Relaxed surfaces of IrTa8 (R-3)

Miller indices refer to the conventional cell with roughly a = 8.0 Å, c = 8.5 Å. A slab's termination, or an adsorbate's site, needn't be the most stable one. Unless it was free, the lattice is the bulk crystal's, which may come from another functional.

A (3-1-24) slab (7 Ir and 56 Ta atoms), relaxed in r2SCAN with the first 23 atoms held:
63
Lattice="5.4196 0 0 -1.0101 17.582 0 0 0 26.2404" pbc="T T F"
Ta 3.91 7.538 11.116
Ta 0.955 6.123 11.279
Ta 3.434 4.764 11.455
Ta 0.47 3.346 11.682
Ta 2.949 1.988 11.857
Ta -0.005 0.572 12.021
Ta 1.467 16.798 12.201
Ir 3.904 15.415 12.392
Ta 0.922 14.033 12.583
Ta 3.405 12.677 12.763
Ta 0.45 11.261 12.927
Ta 2.929 9.903 13.102
Ta -0.035 8.484 13.329
Ta 2.444 7.126 13.505
Ta 4.909 5.711 13.668
Ta 1.972 4.355 13.848
Ir 4.41 2.972 14.039
Ta 1.427 1.589 14.23
Ta 3.91 0.233 14.411
Ta -0.055 16.399 14.574
Ta 2.424 15.041 14.749
Ta -0.54 13.623 14.976
Ta 1.939 12.265 15.152
Ta 1.407 16.206 7.775
Ir -0.979 17.312 7.778
Ta 3.913 14.781 7.895
Ta 0.951 13.412 8.065
Ta 3.408 12.015 8.213
Ta 0.423 10.64 8.435
Ta 2.924 9.285 8.604
Ta -0.035 7.835 8.758
Ta 2.529 6.545 8.941
Ta 1.851 3.829 9.305
Ir 4.884 5.185 9.304
Ta 4.419 2.488 9.422
Ta 1.489 1.03 9.587
Ta 2.937 17.214 9.827
Ta -0.035 15.77 10.079
Ta 2.428 14.422 10.225
Ta -0.537 12.996 10.378
Ta 1.968 11.634 10.553
Ir 4.406 10.262 10.74
Ta 1.416 8.883 10.918
Ta 4.412 10.814 15.311
Ta 1.487 9.501 15.515
Ir 3.91 8.122 15.686
Ta 0.921 6.748 15.866
Ta 3.415 5.384 16.051
Ta 0.457 3.946 16.197
Ta 2.942 2.595 16.37
Ta -0.025 1.145 16.665
Ta 1.442 17.374 16.817
Ta 3.918 15.885 16.97
Ir 3.418 13.186 17.119
Ta 1.046 14.577 17.106
Ta 0.37 11.84 17.48
Ta 2.937 10.542 17.676
Ta -0.015 9.106 17.83
Ta 2.462 7.747 17.988
Ta 4.887 6.367 18.195
Ta 1.916 4.991 18.363
Ta 4.404 3.64 18.467
Ta 1.494 2.312 18.58

A (3-1-24) slab (7 Ir and 56 Ta atoms), relaxed in r2SCAN with the first 23 atoms held:
63
Lattice="5.4196 0 0 -1.0101 17.582 0 0 0 26.2507" pbc="T T F"
Ta 0.922 6.727 11.126
Ta 3.405 5.371 11.307
Ta 0.45 3.956 11.47
Ta 2.929 2.598 11.646
Ta -0.035 1.179 11.873
Ta 1.434 17.403 12.048
Ta 3.899 15.987 12.211
Ta 0.962 14.631 12.392
Ir 3.399 13.249 12.583
Ta 0.417 11.866 12.774
Ta 2.9 10.51 12.954
Ta -0.055 9.094 13.118
Ta 2.424 7.736 13.293
Ta 4.88 6.318 13.52
Ta 1.939 4.959 13.695
Ta 4.404 3.544 13.859
Ta 1.467 2.188 14.039
Ir 3.904 0.805 14.23
Ta -0.088 17.004 14.421
Ta 2.395 15.648 14.602
Ta -0.56 14.233 14.765
Ta 1.919 12.874 14.94
Ta 4.375 11.456 15.167
Ta 1.535 16.597 7.595
Ta 0.82 14.025 7.882
Ir 3.8 15.321 7.938
Ta 3.401 12.678 8.097
Ta 0.435 11.201 8.255
Ta 2.92 9.862 8.39
Ta -0.087 8.464 8.616
Ta 2.429 7.116 8.797
Ta 4.897 5.678 8.956
Ta 2.019 4.382 9.132
Ta 1.371 1.623 9.437
Ir 4.39 3.036 9.492
Ta 3.927 0.324 9.558
Ta -0.04 16.421 9.799
Ta 2.39 15.028 10.031
Ta -0.536 13.601 10.26
Ta 1.92 12.238 10.417
Ta 4.381 10.831 10.561
Ta 1.466 9.47 10.735
Ir 3.906 8.096 10.935
Ta 1.422 10.075 15.347
Ta 3.904 8.646 15.504
Ta 0.974 7.328 15.699
Ir 3.4 5.95 15.878
Ta 0.414 4.583 16.066
Ta 2.917 3.185 16.234
Ta -0.052 1.793 16.346
Ta 2.422 0.396 16.648
Ta 3.895 16.546 16.829
Ta 0.96 15.174 16.971
Ta 3.397 13.739 17.129
Ir 2.905 11.019 17.301
Ta 0.509 12.416 17.279
Ta -0.131 9.662 17.68
Ta 2.424 8.369 17.864
Ta 4.893 6.936 18.02
Ta 1.954 5.585 18.179
Ta 4.366 4.16 18.395
Ta 1.454 2.854 18.459
Ta 3.995 1.5 18.567

A (11-23) slab (10 Ir and 80 Ta atoms), relaxed in r2SCAN:
90
Lattice="5.4196 0 0 1.0101 25.1042 0 0 0 26.4674" pbc="T T F"
Ta 2.113 11.865 7.68
Ta 2.63 24.455 7.671
Ir 5.401 7.699 7.834
Ta 3.08 8.817 8.283
Ta 3.633 21.48 8.334
Ta 4.548 0.532 8.355
Ta 5.071 13.06 8.378
Ta 0.867 4.455 8.455
Ta 1.426 16.959 8.452
Ta 0.544 9.993 8.938
Ta 1.122 22.58 8.894
Ta 2.04 1.643 9.006
Ta 3.964 5.834 8.968
Ta 2.553 14.152 9.025
Ta 4.476 18.406 9.054
Ta 2.008 19.538 9.661
Ir 4.947 2.742 9.818
Ta 1.49 6.959 9.765
Ta 3.493 11.153 9.817
Ir 5.473 15.275 9.824
Ta 4.003 23.727 9.821
Ta 2.498 3.954 10.504
Ta 3.015 16.501 10.489
Ta 4.948 20.729 10.526
Ta 1.495 24.834 10.542
Ta 4.43 8.17 10.6
Ta 1.003 12.269 10.576
Ta 5.941 17.699 11.234
Ta 2.436 21.849 11.231
Ta 3.419 0.941 11.323
Ta 5.434 5.143 11.274
Ta 1.938 9.286 11.303
Ta 3.934 13.48 11.334
Ta 3.449 18.844 12.043
Ta 0.959 2.105 12.054
Ta 2.96 6.281 12.118
Ir 4.913 10.448 12.139
Ta 1.466 14.655 12.058
Ir 5.399 23.017 12.13
Ta 0.986 19.985 12.848
Ta 3.922 3.271 12.88
Ta 0.491 7.43 12.894
Ta 2.484 11.622 12.884
Ta 4.42 15.838 12.867
Ta 2.964 24.182 12.86
Ta 4.897 0.241 13.587
Ta 1.445 4.434 13.607
Ta 3.424 8.631 13.619
Ta 5.409 12.778 13.6
Ta 1.925 16.994 13.583
Ta 3.919 21.186 13.574
Ir 4.43 5.599 14.338
Ir 4.916 18.167 14.328
Ta 1.449 22.335 14.349
Ta 2.441 1.407 14.414
Ta 0.96 9.772 14.424
Ta 2.944 13.961 14.409
Ta 5.4 2.57 15.144
Ta 5.895 15.136 15.133
Ta 1.974 6.767 15.237
Ta 3.888 10.917 15.234
Ta 2.472 19.33 15.165
Ta 4.395 23.472 15.193
Ta 2.914 3.781 15.925
Ta 4.881 7.887 15.942
Ta 3.407 16.347 15.892
Ta 5.399 20.446 15.867
Ta 1.395 12.115 15.979
Ta 1.912 24.662 15.964
Ir 3.872 0.769 16.65
Ta 0.406 4.889 16.647
Ir 4.356 13.34 16.644
Ta 0.917 17.462 16.651
Ta 2.92 21.656 16.703
Ta 2.401 9.078 16.806
Ta 5.354 10.21 17.414
Ta 1.856 14.464 17.443
Ta 1.359 1.869 17.461
Ta 3.866 18.622 17.529
Ta 5.865 22.782 17.499
Ta 3.287 6.036 17.573
Ta 2.984 11.657 18.015
Ta 3.543 24.161 18.012
Ta 4.271 2.98 18.113
Ta 0.777 7.135 18.134
Ta 4.759 15.556 18.089
Ta 1.33 19.799 18.185
Ir 4.428 20.917 18.633
Ta 1.779 4.161 18.796
Ta 2.297 16.751 18.787

A (13-41) slab (12 Ir and 96 Ta atoms), relaxed in r2SCAN:
108
Lattice="11.6582 0 0 2.6911 14.3471 0 0 0 26.1616" pbc="T T F"
Ir 2.697 14.173 7.834
Ta 4.636 6.476 7.853
Ta 5.889 13.687 7.855
Ta 7.731 5.927 8.049
Ta 9.092 13.095 8.061
Ta 12.325 12.549 8.214
Ta 2.523 4.672 8.33
Ta 11.005 5.295 8.273
Ta 3.871 11.895 8.314
Ta 5.739 4.062 8.534
Ta 7.068 11.261 8.533
Ta 8.86 3.539 8.72
Ta 10.209 10.686 8.738
Ta 12.152 2.88 8.87
Ta 13.502 10.107 8.902
Ta 3.646 2.23 9.064
Ta 4.964 9.381 9.079
Ta 10.043 1.065 9.467
Ir 6.87 1.765 9.508
Ta 11.464 8.244 9.476
Ir 8.206 8.962 9.495
Ta 1.615 0.42 9.748
Ta 2.948 7.574 9.652
Ta 6.165 7.002 9.971
Ta 7.502 14.187 9.965
Ta 9.362 6.425 10.113
Ta 10.686 13.587 10.151
Ta 12.561 5.747 10.37
Ta 13.893 12.897 10.42
Ta 4.087 5.122 10.571
Ta 5.439 12.299 10.585
Ta 7.33 4.603 10.811
Ta 8.661 11.769 10.811
Ta 10.481 3.955 10.96
Ta 11.827 11.11 10.976
Ir 2.048 3.318 11.204
Ir 3.391 10.485 11.191
Ta 5.274 2.711 11.4
Ta 6.61 9.886 11.405
Ta 8.451 2.091 11.587
Ta 9.81 9.264 11.576
Ta 11.675 1.505 11.807
Ta 13.031 8.679 11.786
Ta 3.211 0.914 12.032
Ta 4.54 8.081 12.008
Ta 6.396 0.242 12.317
Ta 7.749 7.424 12.303
Ta 10.941 6.826 12.454
Ta 12.283 13.992 12.466
Ta 2.513 6.244 12.661
Ta 3.86 13.399 12.683
Ta 5.658 5.619 12.886
Ta 7 12.783 12.903
Ir 8.912 4.999 13.076
Ir 10.241 12.16 13.085
Ta 12.153 4.375 13.259
Ta 13.496 11.54 13.276
Ta 3.636 3.76 13.478
Ta 4.982 10.915 13.5
Ta 6.87 3.167 13.696
Ta 8.213 10.333 13.708
Ta 10.066 2.57 13.845
Ta 11.404 9.735 13.859
Ta 1.593 1.897 14.13
Ta 2.955 9.078 14.154
Ta 4.787 1.306 14.355
Ta 6.122 8.48 14.375
Ta 8.011 0.721 14.575
Ta 9.343 7.895 14.586
Ta 11.189 0.101 14.761
Ta 12.544 7.273 14.756
Ir 4.104 6.674 14.971
Ir 5.447 13.841 14.957
Ta 7.326 6.049 15.185
Ta 8.672 13.204 15.202
Ta 10.492 5.39 15.35
Ta 11.823 12.556 15.351
Ta 2.057 4.86 15.577
Ta 3.408 12.037 15.591
Ta 5.26 4.262 15.741
Ta 6.592 11.412 15.791
Ta 8.468 3.571 16.01
Ta 9.791 10.734 16.049
Ta 11.651 2.972 16.197
Ta 12.988 10.157 16.19
Ta 3.189 2.392 16.413
Ta 4.547 9.585 16.509
Ir 9.593 1.047 16.653
Ta 6.42 1.747 16.695
Ir 10.947 8.197 16.667
Ta 7.689 8.915 16.685
Ta 1.158 0.582 17.098
Ta 2.532 7.777 17.083
Ta 5.651 7.052 17.26
Ta 7.001 14.279 17.292
Ta 8.944 6.473 17.423
Ta 10.293 13.62 17.441
Ta 12.086 5.898 17.629
Ta 13.415 13.097 17.628
Ta 3.625 5.264 17.848
Ta 4.973 12.487 17.831
Ta 6.829 4.61 17.948
Ta 8.149 11.864 17.889
Ta 10.061 4.064 18.1
Ta 11.422 11.232 18.113
Ir 4.798 2.986 18.328
Ta 1.606 3.472 18.306
Ta 2.859 10.683 18.308

A (21-31) slab (5 Ir and 40 Ta atoms), relaxed in r2SCAN with the first 16 atoms held:
45
Lattice="5.4196 0 0 -1.5151 11.5593 0 0 0 27.1366" pbc="T T F"
Ta 3.405 7.125 11.583
Ir 4.41 4.002 11.876
Ta -0.005 0.88 12.17
Ta -0.54 9.365 12.461
Ta 0.45 6.248 12.706
Ta 1.427 3.168 12.995
Ta 2.477 0.058 13.263
Ta 1.939 8.537 13.552
Ta 2.929 5.42 13.797
Ta 3.91 2.346 14.088
Ir 3.399 10.783 14.382
Ta 4.404 7.661 14.675
Ta -0.035 4.586 14.967
Ta 0.955 1.469 15.212
Ta 0.417 9.949 15.501
Ta 1.467 6.838 15.768
Ta -0.154 7.423 7.707
Ta 0.812 4.247 7.851
Ta 1.899 1.135 8.132
Ta 1.548 9.539 8.34
Ta 2.343 6.504 8.523
Ta 3.28 3.406 8.715
Ta 4.377 0.301 9.042
Ir 3.863 8.755 9.423
Ta -0.543 5.665 9.659
Ta 0.446 2.58 9.919
Ta -0.052 11.005 10.179
Ta 0.943 7.945 10.496
Ta 1.959 4.832 10.713
Ta 2.944 1.756 11.006
Ta 2.412 10.227 11.295
Ta 2.435 3.752 16.074
Ta 3.406 0.637 16.292
Ta 2.917 9.11 16.622
Ir 3.887 6.022 16.834
Ta 4.884 2.938 17.213
Ta -1.024 11.362 17.432
Ta -0.028 8.16 17.759
Ta 1.028 5.189 18.101
Ta 2.015 2.161 18.356
Ta 1.444 10.505 18.539
Ta 2.547 7.487 18.819
Ta 3.565 4.57 18.907
Ir 4.279 1.15 19.032
Ta 3.987 9.796 19.453

A (31-42) slab (6 Ir and 48 Ta atoms), relaxed in r2SCAN:
54
Lattice="5.4196 0 0 -2.0202 16.5293 0 0 0 25.2059" pbc="T T F"
Ta 0.327 15.639 7.627
Ta 1.288 2.106 7.824
Ta 0.264 5.197 8.025
Ta -0.651 8.081 8.209
Ta 3.806 1.145 8.542
Ir 4.005 11.407 8.534
Ta 2.859 14.587 8.461
Ta 2.827 4.239 8.776
Ta 1.904 7.296 8.909
Ta 0.884 10.365 9.091
Ta -0.044 13.516 9.327
Ta 0.946 0.144 9.648
Ta -0.061 3.212 9.837
Ir 4.401 6.299 10.045
Ta 3.417 9.405 10.119
Ta 2.429 12.536 10.281
Ta 1.428 15.677 10.55
Ta 2.468 2.237 10.734
Ta 1.452 5.326 10.951
Ta 0.458 8.414 11.097
Ta -0.511 11.541 11.339
Ta -1.534 14.607 11.531
Ir 4.919 1.227 11.815
Ta 3.908 4.337 11.969
Ta 2.909 7.429 12.11
Ta 1.935 10.543 12.265
Ta 0.964 13.652 12.479
Ta 1.931 0.21 12.727
Ta 0.96 3.319 12.941
Ta -0.014 6.433 13.096
Ta -1.014 9.526 13.237
Ir 3.395 12.635 13.391
Ta 2.408 15.785 13.675
Ta 3.405 2.322 13.867
Ta 2.436 5.448 14.109
Ta 1.442 8.537 14.255
Ta 0.427 11.625 14.472
Ta -0.554 14.715 14.656
Ta 0.465 1.327 14.925
Ta -0.523 4.458 15.087
Ir 3.913 7.563 15.161
Ta 2.956 10.651 15.369
Ta 1.949 13.719 15.558
Ta 2.938 0.346 15.879
Ta 2.01 3.498 16.115
Ta 0.99 6.566 16.297
Ta 0.067 9.624 16.43
Ir 4.309 2.456 16.672
Ta -0.911 12.717 16.663
Ta 3.434 15.805 16.745
Ta 3.545 5.782 16.997
Ta 2.63 8.665 17.181
Ta 1.607 11.757 17.381
Ta 0.547 14.753 17.579

A (14-56) slab (10 Ir and 80 Ta atoms), relaxed in r2SCAN:
90
Lattice="9.6743 0 0 4.1679 15.7156 0 0 0 24.232" pbc="T T F"
Ta 2.459 0.785 7.602
Ta 9.478 2.526 7.617
Ta 7.989 9.607 7.635
Ta 5.165 11.214 7.618
Ta 3.881 6.285 7.663
Ta 10.892 7.921 7.67
Ta 12.003 13.032 7.677
Ta 9.349 14.758 7.712
Ir 6.656 4.463 7.756
Ta 9.04 5.15 8.389
Ta 4.943 13.89 8.422
Ta 4.905 1.705 8.453
Ta 2.204 3.447 8.483
Ta 6.424 6.951 8.452
Ta 10.431 10.539 8.495
Ta 7.705 12.209 8.461
Ta 11.882 15.65 8.468
Ir 3.533 8.671 8.625
Ta 7.462 2.613 9.464
Ta 4.676 4.389 9.467
Ta 1.904 6.082 9.505
Ta 8.89 7.853 9.532
Ta 6.085 9.616 9.52
Ta 3.299 11.348 9.529
Ta 0.568 0.857 9.552
Ir 10.215 13.118 9.621
Ta 7.457 14.851 9.575
Ta 9.924 3.527 10.509
Ta 4.437 7.005 10.532
Ta 11.343 8.769 10.547
Ta 5.799 12.237 10.546
Ir 3.04 1.762 10.571
Ta 7.228 5.281 10.558
Ta 8.554 10.498 10.579
Ta 12.724 13.973 10.552
Ta 9.99 15.712 10.556
Ta 5.51 2.612 11.535
Ta 8.291 0.873 11.609
Ta 2.774 4.336 11.577
Ir 9.673 6.136 11.621
Ta 6.902 7.905 11.596
Ta 11.051 11.388 11.635
Ta 8.294 13.127 11.631
Ta 5.536 14.847 11.632
Ta 4.168 9.658 11.651
Ta 3.854 0.039 12.623
Ta 1.102 1.781 12.6
Ta 8.018 3.501 12.601
Ta 5.261 5.24 12.597
Ta 2.47 6.97 12.581
Ta 9.41 8.723 12.636
Ir 6.64 10.492 12.611
Ta 3.864 12.292 12.655
Ta 10.803 14.016 12.697
Ta 6.322 0.916 13.676
Ta 3.588 2.655 13.68
Ta 10.514 4.391 13.686
Ta 7.758 6.13 13.653
Ta 4.97 7.859 13.685
Ta 11.876 9.623 13.7
Ta 9.085 11.347 13.674
Ta 6.388 13.101 13.723
Ir 13.272 14.866 13.661
Ir 6.097 3.51 14.611
Ta 1.902 0.055 14.68
Ta 8.856 1.777 14.657
Ta 3.339 5.28 14.703
Ta 10.227 7.012 14.712
Ta 7.422 8.775 14.7
Ta 4.734 10.546 14.727
Ta 11.637 12.239 14.765
Ta 8.851 14.015 14.768
Ir 3.105 7.957 15.607
Ta 5.882 6.089 15.737
Ta 4.435 13.181 15.749
Ta 4.43 0.978 15.764
Ta 1.695 2.738 15.81
Ta 8.607 4.419 15.771
Ta 9.889 9.677 15.78
Ta 7.272 11.478 15.843
Ta 11.407 14.923 15.779
Ta 6.963 1.87 16.52
Ir 9.657 12.165 16.476
Ta 9.686 0.127 16.63
Ta 4.309 3.596 16.555
Ta 1.473 5.414 16.614
Ta 8.323 7.021 16.597
Ta 5.42 8.707 16.562
Ta 2.757 10.343 16.569
Ta 6.835 14.102 16.615
